Relaxed structures from a DFT study of GeH4 adsorbed on TiN(111), with a full layer of O in the places of the next N, and H on one O in three

They can include metastable forms and reference structures, such as a clean host or a free molecule. Learned potentials proposed many of the starting structures, and made any amorphous part.

A slab (GeH8N36O24Ti48), relaxed in r2SCAN+rVV10 with the first 48 atoms held:
117
Lattice="10.3475 0 0 -5.1737 8.9612 0 0 0 27" pbc="T T F"
O 1.725 0 5
O 6.898 0 5
O -0.862 1.494 5
O 4.311 1.494 5
O 1.725 2.987 5
O 6.898 2.987 5
O -0.862 4.481 5
O 4.311 4.481 5
O -3.449 5.974 5
O 1.725 5.974 5
O -0.862 7.468 5
O 4.311 7.468 5
Ti 3.449 0 5.95
Ti 8.623 0 5.95
Ti 0.862 1.494 5.95
Ti 6.036 1.494 5.95
Ti -1.725 2.987 5.95
Ti 3.449 2.987 5.95
Ti 0.862 4.481 5.95
Ti 6.036 4.481 5.95
Ti -1.725 5.974 5.95
Ti 3.449 5.974 5.95
Ti -4.311 7.468 5.95
Ti 0.862 7.468 5.95
N 0 0 7.17
N 5.174 0 7.17
N 2.587 1.494 7.17
N 7.761 1.494 7.17
N 0 2.987 7.17
N 5.174 2.987 7.17
N -2.587 4.481 7.17
N 2.587 4.481 7.17
N 0 5.974 7.17
N 5.174 5.974 7.17
N -2.587 7.468 7.17
N 2.587 7.468 7.17
Ti 1.725 0 8.389
Ti 6.898 0 8.389
Ti -0.862 1.494 8.389
Ti 4.311 1.494 8.389
Ti 1.725 2.987 8.389
Ti 6.898 2.987 8.389
Ti -0.862 4.481 8.389
Ti 4.311 4.481 8.389
Ti -3.449 5.974 8.389
Ti 1.725 5.974 8.389
Ti -0.862 7.468 8.389
Ti 4.311 7.468 8.389
N 0.86 1.498 9.616
N 6.034 1.498 9.616
N -1.721 2.988 9.616
N 3.454 2.988 9.616
N 0.86 4.477 9.614
N 6.034 4.477 9.614
N -1.726 5.978 9.616
N 3.448 5.978 9.616
N -4.307 7.468 9.616
N 0.867 7.468 9.616
N -1.727 8.957 9.613
N 3.447 8.958 9.614
Ti 5.174 -0.001 10.838
Ti 2.586 1.493 10.837
Ti 7.76 1.493 10.839
Ti -2.587 4.48 10.839
Ti 2.587 4.48 10.838
Ti -0.001 5.974 10.839
Ti 5.173 5.974 10.839
Ti -5.174 8.96 10.838
Ti 0.001 2.989 10.857
Ti 5.175 2.989 10.857
Ti -2.586 7.47 10.857
Ti 2.588 7.47 10.857
N -0.859 1.502 12.068
N 4.317 1.502 12.067
N 1.712 2.988 12.068
N 6.885 2.987 12.071
N -0.856 4.47 12.071
N 4.319 4.471 12.069
N -3.444 5.982 12.07
N 1.73 5.982 12.069
N -0.875 7.467 12.069
N 4.299 7.468 12.07
N -3.443 8.95 12.068
N 1.731 8.95 12.07
Ti 0.901 1.425 13.245
Ti 3.37 2.989 13.246
Ti 3.49 0.068 13.252
Ti 8.665 0.071 13.258
Ti 6.076 1.424 13.252
Ti 8.542 2.988 13.253
Ti 0.904 4.551 13.259
Ti 6.077 4.552 13.26
Ti -1.684 5.904 13.252
Ti 3.49 5.904 13.251
Ti 0.781 7.469 13.251
Ti 5.955 7.469 13.252
O 0 -0.001 14.273
O 2.585 1.491 14.269
O 7.759 1.49 14.272
O 2.586 4.475 14.273
O 7.759 4.478 14.272
O -0.001 5.971 14.272
O 5.172 5.972 14.272
O -0.004 8.96 14.273
O -0.001 2.983 14.382
O 5.17 2.984 14.382
O -2.588 7.466 14.382
O 2.585 7.465 14.385
H 0.013 2.968 15.345
H 5.151 2.969 15.345
H -2.591 7.48 15.346
H 2.582 7.46 15.347
H 2.118 0.121 16.83
H 3.996 1.763 16.832
H 1.634 2.568 16.831
Ge 2.582 1.484 17.317
H 2.581 1.483 18.843

A slab (GeH8N36O24Ti48), relaxed in r2SCAN+rVV10 with the first 48 atoms held:
117
Lattice="10.3475 0 0 -5.1737 8.9612 0 0 0 27" pbc="T T F"
O 1.725 0 5
O 6.898 0 5
O -0.862 1.494 5
O 4.311 1.494 5
O 1.725 2.987 5
O 6.898 2.987 5
O -0.862 4.481 5
O 4.311 4.481 5
O -3.449 5.974 5
O 1.725 5.974 5
O -0.862 7.468 5
O 4.311 7.468 5
Ti 3.449 0 5.95
Ti 8.623 0 5.95
Ti 0.862 1.494 5.95
Ti 6.036 1.494 5.95
Ti -1.725 2.987 5.95
Ti 3.449 2.987 5.95
Ti 0.862 4.481 5.95
Ti 6.036 4.481 5.95
Ti -1.725 5.974 5.95
Ti 3.449 5.974 5.95
Ti -4.311 7.468 5.95
Ti 0.862 7.468 5.95
N 0 0 7.17
N 5.174 0 7.17
N 2.587 1.494 7.17
N 7.761 1.494 7.17
N 0 2.987 7.17
N 5.174 2.987 7.17
N -2.587 4.481 7.17
N 2.587 4.481 7.17
N 0 5.974 7.17
N 5.174 5.974 7.17
N -2.587 7.468 7.17
N 2.587 7.468 7.17
Ti 1.725 0 8.389
Ti 6.898 0 8.389
Ti -0.862 1.494 8.389
Ti 4.311 1.494 8.389
Ti 1.725 2.987 8.389
Ti 6.898 2.987 8.389
Ti -0.862 4.481 8.389
Ti 4.311 4.481 8.389
Ti -3.449 5.974 8.389
Ti 1.725 5.974 8.389
Ti -0.862 7.468 8.389
Ti 4.311 7.468 8.389
N 0.86 1.497 9.616
N 6.034 1.497 9.616
N -1.721 2.988 9.616
N 3.453 2.988 9.616
N 0.86 4.477 9.613
N 6.034 4.477 9.614
N -1.726 5.978 9.616
N 3.447 5.979 9.616
N -4.307 7.468 9.616
N 0.867 7.469 9.616
N -1.727 8.957 9.614
N 3.447 8.958 9.614
Ti 5.173 -0.001 10.839
Ti 2.586 1.493 10.838
Ti 7.76 1.493 10.838
Ti 2.586 4.48 10.837
Ti 7.76 4.479 10.839
Ti -0.001 5.974 10.838
Ti 5.173 5.974 10.838
Ti 5.173 8.96 10.839
Ti 0.001 2.989 10.857
Ti 5.175 2.989 10.857
Ti -2.586 7.47 10.857
Ti 2.588 7.47 10.857
N -0.858 1.502 12.069
N 4.317 1.501 12.068
N 1.712 2.986 12.067
N 6.885 2.987 12.071
N -0.857 4.47 12.069
N 4.319 4.47 12.068
N -3.445 5.982 12.069
N 1.729 5.983 12.067
N -0.875 7.468 12.071
N 4.299 7.469 12.069
N -3.442 8.95 12.07
N 1.731 8.95 12.071
Ti 3.37 2.986 13.244
Ti 3.491 5.907 13.247
Ti 3.49 0.072 13.259
Ti 8.665 0.071 13.259
Ti 0.904 1.425 13.251
Ti 6.077 1.424 13.253
Ti 8.542 2.988 13.252
Ti 0.901 4.551 13.252
Ti 6.077 4.552 13.259
Ti -1.683 5.904 13.251
Ti 0.782 7.467 13.252
Ti 5.955 7.468 13.251
O 2.586 1.493 14.272
O 7.759 1.49 14.272
O 2.586 4.477 14.268
O 7.758 4.478 14.272
O 0 5.97 14.272
O 5.171 5.971 14.273
O -0.002 8.958 14.272
O 5.173 8.959 14.272
O -0.001 2.985 14.382
O 5.17 2.985 14.382
O -2.589 7.465 14.384
O 2.586 7.464 14.383
H 0.014 2.987 15.345
H 5.146 2.991 15.345
H -2.592 7.459 15.347
H 2.585 7.45 15.346
H 1.754 3.211 16.785
H 4.016 4.26 16.828
H 1.977 5.698 16.841
Ge 2.577 4.381 17.305
H 2.567 4.345 18.831

A slab (GeH8N36O24Ti48), relaxed in r2SCAN+rVV10 with the first 48 atoms held:
117
Lattice="10.3475 0 0 -5.1737 8.9612 0 0 0 27" pbc="T T F"
O 1.725 0 5
O 6.898 0 5
O -0.862 1.494 5
O 4.311 1.494 5
O 1.725 2.987 5
O 6.898 2.987 5
O -0.862 4.481 5
O 4.311 4.481 5
O -3.449 5.974 5
O 1.725 5.974 5
O -0.862 7.468 5
O 4.311 7.468 5
Ti 3.449 0 5.95
Ti 8.623 0 5.95
Ti 0.862 1.494 5.95
Ti 6.036 1.494 5.95
Ti -1.725 2.987 5.95
Ti 3.449 2.987 5.95
Ti 0.862 4.481 5.95
Ti 6.036 4.481 5.95
Ti -1.725 5.974 5.95
Ti 3.449 5.974 5.95
Ti -4.311 7.468 5.95
Ti 0.862 7.468 5.95
N 0 0 7.17
N 5.174 0 7.17
N 2.587 1.494 7.17
N 7.761 1.494 7.17
N 0 2.987 7.17
N 5.174 2.987 7.17
N -2.587 4.481 7.17
N 2.587 4.481 7.17
N 0 5.974 7.17
N 5.174 5.974 7.17
N -2.587 7.468 7.17
N 2.587 7.468 7.17
Ti 1.725 0 8.389
Ti 6.898 0 8.389
Ti -0.862 1.494 8.389
Ti 4.311 1.494 8.389
Ti 1.725 2.987 8.389
Ti 6.898 2.987 8.389
Ti -0.862 4.481 8.389
Ti 4.311 4.481 8.389
Ti -3.449 5.974 8.389
Ti 1.725 5.974 8.389
Ti -0.862 7.468 8.389
Ti 4.311 7.468 8.389
N 0.861 1.498 9.616
N 6.034 1.497 9.616
N -1.72 2.988 9.616
N 3.453 2.988 9.616
N 0.86 4.477 9.614
N 6.034 4.477 9.614
N -1.726 5.978 9.616
N 3.447 5.978 9.616
N -4.307 7.468 9.616
N 0.866 7.468 9.616
N -1.727 8.958 9.614
N 3.447 8.958 9.613
Ti 10.347 -0.001 10.837
Ti 2.586 1.493 10.838
Ti 7.76 1.493 10.838
Ti -2.587 4.48 10.839
Ti 2.586 4.48 10.839
Ti -0.001 5.973 10.839
Ti 5.173 5.973 10.838
Ti 0 8.96 10.839
Ti 0.001 2.989 10.857
Ti 5.175 2.989 10.857
Ti -2.586 7.47 10.857
Ti 2.588 7.47 10.857
N -0.858 1.502 12.067
N 4.316 1.502 12.069
N 1.712 2.988 12.069
N 6.886 2.987 12.07
N -0.856 4.47 12.071
N 4.318 4.47 12.07
N -3.444 5.982 12.068
N 1.729 5.983 12.07
N -0.875 7.468 12.071
N 4.298 7.467 12.068
N -3.442 8.95 12.068
N 1.73 8.95 12.069
Ti 0.904 1.426 13.246
Ti 5.957 7.466 13.245
Ti 3.49 0.071 13.26
Ti 8.661 0.071 13.253
Ti 6.077 1.424 13.251
Ti 3.368 2.987 13.251
Ti 8.542 2.987 13.252
Ti 0.903 4.551 13.259
Ti 6.076 4.552 13.258
Ti -1.684 5.905 13.252
Ti 3.489 5.905 13.252
Ti 0.782 7.468 13.253
O 2.583 1.49 14.271
O 7.761 1.49 14.271
O 2.585 4.478 14.271
O 7.758 4.478 14.271
O -0.002 5.971 14.272
O 5.172 5.972 14.27
O -0.002 8.959 14.273
O 5.172 8.959 14.267
O -0.002 2.981 14.386
O 5.172 2.985 14.385
O -2.592 7.466 14.386
O 2.588 7.467 14.386
H 0.002 2.963 15.349
H 5.169 2.981 15.347
H -2.61 7.461 15.349
H 2.594 7.475 15.349
H 8.936 0.353 16.802
H 0.991 1.035 16.808
H 5.554 7.576 16.81
Ge 10.333 0.002 17.296
H 10.328 0.006 18.822

A slab (GeH8N36O24Ti48), relaxed in rev-vdW-DF2 with the first 48 atoms held:
117
Lattice="10.362 0 0 -5.181 8.9737 0 0 0 27.0378" pbc="T T F"
O 1.727 0 5.007
O 6.908 0 5.007
O -0.863 1.496 5.007
O 4.317 1.496 5.007
O 1.727 2.991 5.007
O 6.908 2.991 5.007
O -0.863 4.487 5.007
O 4.317 4.487 5.007
O -3.454 5.982 5.007
O 1.727 5.982 5.007
O -0.863 7.479 5.007
O 4.317 7.479 5.007
Ti 3.454 0 5.958
Ti 8.635 0 5.958
Ti 0.863 1.496 5.958
Ti 6.045 1.496 5.958
Ti -1.727 2.991 5.958
Ti 3.454 2.991 5.958
Ti 0.863 4.487 5.958
Ti 6.045 4.487 5.958
Ti -1.727 5.982 5.958
Ti 3.454 5.982 5.958
Ti -4.317 7.479 5.958
Ti 0.863 7.479 5.958
N 0 0 7.18
N 5.181 0 7.18
N 2.591 1.496 7.18
N 7.772 1.496 7.18
N 0 2.991 7.18
N 5.181 2.991 7.18
N -2.591 4.487 7.18
N 2.591 4.487 7.18
N 0 5.982 7.18
N 5.181 5.982 7.18
N -2.591 7.479 7.18
N 2.591 7.479 7.18
Ti 1.727 0 8.401
Ti 6.908 0 8.401
Ti -0.863 1.496 8.401
Ti 4.317 1.496 8.401
Ti 1.727 2.991 8.401
Ti 6.908 2.991 8.401
Ti -0.863 4.487 8.401
Ti 4.317 4.487 8.401
Ti -3.454 5.982 8.401
Ti 1.727 5.982 8.401
Ti -0.863 7.479 8.401
Ti 4.317 7.479 8.401
N 0.862 1.5 9.629
N 6.043 1.5 9.629
N -1.723 2.992 9.629
N 3.459 2.993 9.629
N 0.861 4.484 9.627
N 6.043 4.484 9.627
N -1.728 5.986 9.629
N 3.453 5.987 9.629
N -4.313 7.479 9.629
N 0.868 7.479 9.629
N -1.729 8.97 9.627
N 3.452 8.97 9.627
Ti 0 0 10.852
Ti 5.181 0 10.852
Ti 2.59 1.496 10.851
Ti 7.771 1.496 10.854
Ti 0.001 2.994 10.872
Ti 5.183 2.994 10.871
Ti -2.59 4.487 10.854
Ti 2.591 4.487 10.852
Ti 0 5.983 10.854
Ti 5.181 5.983 10.854
Ti -2.589 7.48 10.872
Ti 2.592 7.48 10.872
N -0.86 1.504 12.082
N 4.323 1.504 12.08
N 1.714 2.993 12.082
N 6.895 2.992 12.086
N -0.857 4.476 12.086
N 4.325 4.477 12.084
N -3.449 5.991 12.084
N 1.732 5.991 12.084
N -0.876 7.478 12.084
N 4.305 7.479 12.085
N -3.448 8.962 12.082
N 1.733 8.963 12.085
Ti 3.495 0.069 13.268
Ti 8.677 0.071 13.275
Ti 0.902 1.427 13.261
Ti 6.085 1.427 13.269
Ti 3.375 2.993 13.262
Ti 8.555 2.992 13.27
Ti 0.904 4.558 13.275
Ti 6.085 4.558 13.277
Ti -1.687 5.914 13.27
Ti 3.494 5.912 13.268
Ti 0.783 7.48 13.269
Ti 5.965 7.479 13.269
O 0.001 -0.001 14.299
O 5.177 -0.001 14.299
O 2.589 1.493 14.295
O 7.77 1.492 14.299
O 2.589 4.482 14.299
O 7.77 4.484 14.298
O -0.001 5.981 14.299
O 5.179 5.98 14.299
O 0 2.987 14.406
O 5.177 2.988 14.407
O -2.592 7.478 14.407
O 2.589 7.476 14.41
H 0.018 2.965 15.38
H 5.148 2.975 15.38
H -2.589 7.499 15.381
H 2.586 7.471 15.382
H 2.87 0.076 16.927
H 1.213 1.973 16.923
H 3.684 2.459 16.922
Ge 2.589 1.503 17.416
H 2.589 1.508 18.956

A slab (GeH8N36O24Ti48), relaxed in vdW-DF2 with the first 48 atoms held:
117
Lattice="10.6041 0 0 -5.3021 9.1834 0 0 0 27.6696" pbc="T T F"
O 1.768 0 5.124
O 7.069 0 5.124
O -0.883 1.531 5.124
O 4.418 1.531 5.124
O 1.768 3.061 5.124
O 7.069 3.061 5.124
O -0.883 4.592 5.124
O 4.418 4.592 5.124
O -3.535 6.122 5.124
O 1.768 6.122 5.124
O -0.883 7.653 5.124
O 4.418 7.653 5.124
Ti 3.534 0 6.098
Ti 8.837 0 6.098
Ti 0.883 1.531 6.098
Ti 6.186 1.531 6.098
Ti -1.768 3.061 6.098
Ti 3.534 3.061 6.098
Ti 0.883 4.592 6.098
Ti 6.186 4.592 6.098
Ti -1.768 6.122 6.098
Ti 3.534 6.122 6.098
Ti -4.418 7.653 6.098
Ti 0.883 7.653 6.098
N 0 0 7.348
N 5.302 0 7.348
N 2.651 1.531 7.348
N 7.953 1.531 7.348
N 0 3.061 7.348
N 5.302 3.061 7.348
N -2.651 4.592 7.348
N 2.651 4.592 7.348
N 0 6.122 7.348
N 5.302 6.122 7.348
N -2.651 7.653 7.348
N 2.651 7.653 7.348
Ti 1.768 0 8.597
Ti 7.069 0 8.597
Ti -0.883 1.531 8.597
Ti 4.418 1.531 8.597
Ti 1.768 3.061 8.597
Ti 7.069 3.061 8.597
Ti -0.883 4.592 8.597
Ti 4.418 4.592 8.597
Ti -3.535 6.122 8.597
Ti 1.768 6.122 8.597
Ti -0.883 7.653 8.597
Ti 4.418 7.653 8.597
N -1.77 9.179 9.85
N 0.881 1.536 9.852
N 6.184 1.536 9.852
N -1.763 3.062 9.853
N 3.54 3.062 9.852
N 0.881 4.588 9.851
N 6.184 4.588 9.851
N -1.769 6.127 9.853
N 3.533 6.128 9.853
N -4.413 7.653 9.852
N 0.889 7.654 9.853
N 3.532 9.179 9.851
Ti 5.302 -0.001 11.097
Ti 2.65 1.53 11.094
Ti 7.952 1.53 11.099
Ti 0.001 3.064 11.131
Ti 5.304 3.065 11.131
Ti -2.651 4.591 11.1
Ti 2.651 4.591 11.097
Ti -0.001 6.122 11.099
Ti 5.301 6.122 11.099
Ti -2.649 7.655 11.131
Ti 2.653 7.656 11.132
Ti -5.302 9.182 11.097
N -0.881 1.538 12.364
N 4.423 1.537 12.361
N 1.756 3.063 12.363
N 7.059 3.062 12.368
N -0.878 4.583 12.368
N 4.425 4.583 12.365
N -3.531 6.129 12.366
N 1.771 6.129 12.366
N -0.894 7.652 12.365
N 4.407 7.653 12.367
N -3.53 9.173 12.363
N 1.773 9.174 12.367
Ti 3.582 0.08 13.579
Ti 8.886 0.082 13.588
Ti 0.929 1.452 13.572
Ti 6.234 1.452 13.582
Ti 3.444 3.063 13.572
Ti 8.745 3.063 13.583
Ti 0.93 4.674 13.589
Ti 6.233 4.674 13.591
Ti -1.72 6.043 13.583
Ti 3.581 6.041 13.581
Ti 0.79 7.656 13.581
Ti 6.093 7.654 13.582
O 0.001 0 14.608
O 5.297 0 14.608
O 2.65 1.528 14.602
O 7.952 1.527 14.608
O 2.649 4.586 14.608
O 7.951 4.59 14.608
O 0 6.121 14.608
O 5.3 6.12 14.608
O 0.001 3.057 14.721
O 5.297 3.058 14.721
O -2.652 7.654 14.721
O 2.65 7.651 14.723
H 0.02 3.035 15.692
H 5.27 3.043 15.692
H 2.647 7.646 15.694
H -2.651 7.677 15.692
H 2.7 0.069 17.291
H 1.349 2.2 17.289
H 3.871 2.304 17.293
Ge 2.639 1.524 17.787
H 2.636 1.524 19.328
